Relaxed structures: Im-3m Mo(100) on P63/mmc CrSb(10-10)

7 cells of Mo(100) on 3 of CrSb(10-10), with [01-2] along [1-21-3]; the film is strained by +3.6% and −4.5% in the plane and +0.6% along its normal. The learned potential PET-MAD placed the film on the substrate, for up to three pairs of terminations. DFT then relaxed up to 6 Å on each side of the interface, with the rest of the substrate held and the rest of the film rigid, and the same atoms of each slab alone.

The strained slab of Im-3m Mo(100) alone (Mo56), relaxed in r2SCAN+rVV10:
56
Lattice="4.1609 5.5009 0 -8.3219 5.5009 0 0 0 24" pbc="T T F"
Mo -0.734 2.877 6.618
Mo -3.498 3.941 6.608
Mo -6.588 4.456 6.626
Mo 2.95 5.364 6.644
Mo -0.081 6.223 6.636
Mo -3.197 6.83 6.61
Mo -5.965 7.881 6.612
Mo 0.533 1.066 7.989
Mo -2.461 1.823 8.026
Mo 1.113 4.2 7.984
Mo -1.832 5.018 8.035
Mo -4.851 5.738 8.031
Mo -1.256 8.122 7.968
Mo -4.222 8.922 8.034
Mo -0.664 3.008 9.661
Mo -3.634 3.806 9.652
Mo -6.612 4.585 9.679
Mo 2.903 5.381 9.652
Mo -0.067 6.163 9.683
Mo -3.044 6.941 9.651
Mo -6.02 7.743 9.667
Mo 0.53 1.051 11.18
Mo -2.446 1.84 11.188
Mo 1.114 4.199 11.174
Mo -1.852 4.985 11.191
Mo -4.828 5.767 11.189
Mo -1.257 8.125 11.173
Mo -4.231 8.911 11.188
Mo -0.665 3.019 12.804
Mo -3.637 3.804 12.804
Mo -6.609 4.59 12.804
Mo 2.902 5.376 12.804
Mo -0.07 6.162 12.804
Mo -3.042 6.948 12.804
Mo -6.014 7.734 12.804
Mo 0.526 1.055 14.346
Mo -2.446 1.841 14.346
Mo 1.12 4.198 14.346
Mo -1.852 4.984 14.346
Mo -4.824 5.77 14.346
Mo -1.258 8.128 14.346
Mo -4.23 8.913 14.346
Mo -0.663 3.017 16.009
Mo -3.635 3.803 16.009
Mo -6.607 4.588 16.009
Mo 2.903 5.374 16.009
Mo -0.069 6.16 16.009
Mo -3.041 6.946 16.009
Mo -6.013 7.732 16.009
Mo 0.534 1.048 17.386
Mo -2.438 1.834 17.386
Mo 1.129 4.191 17.386
Mo -1.843 4.977 17.386
Mo -4.815 5.763 17.386
Mo -1.249 8.121 17.386
Mo -4.221 8.906 17.386
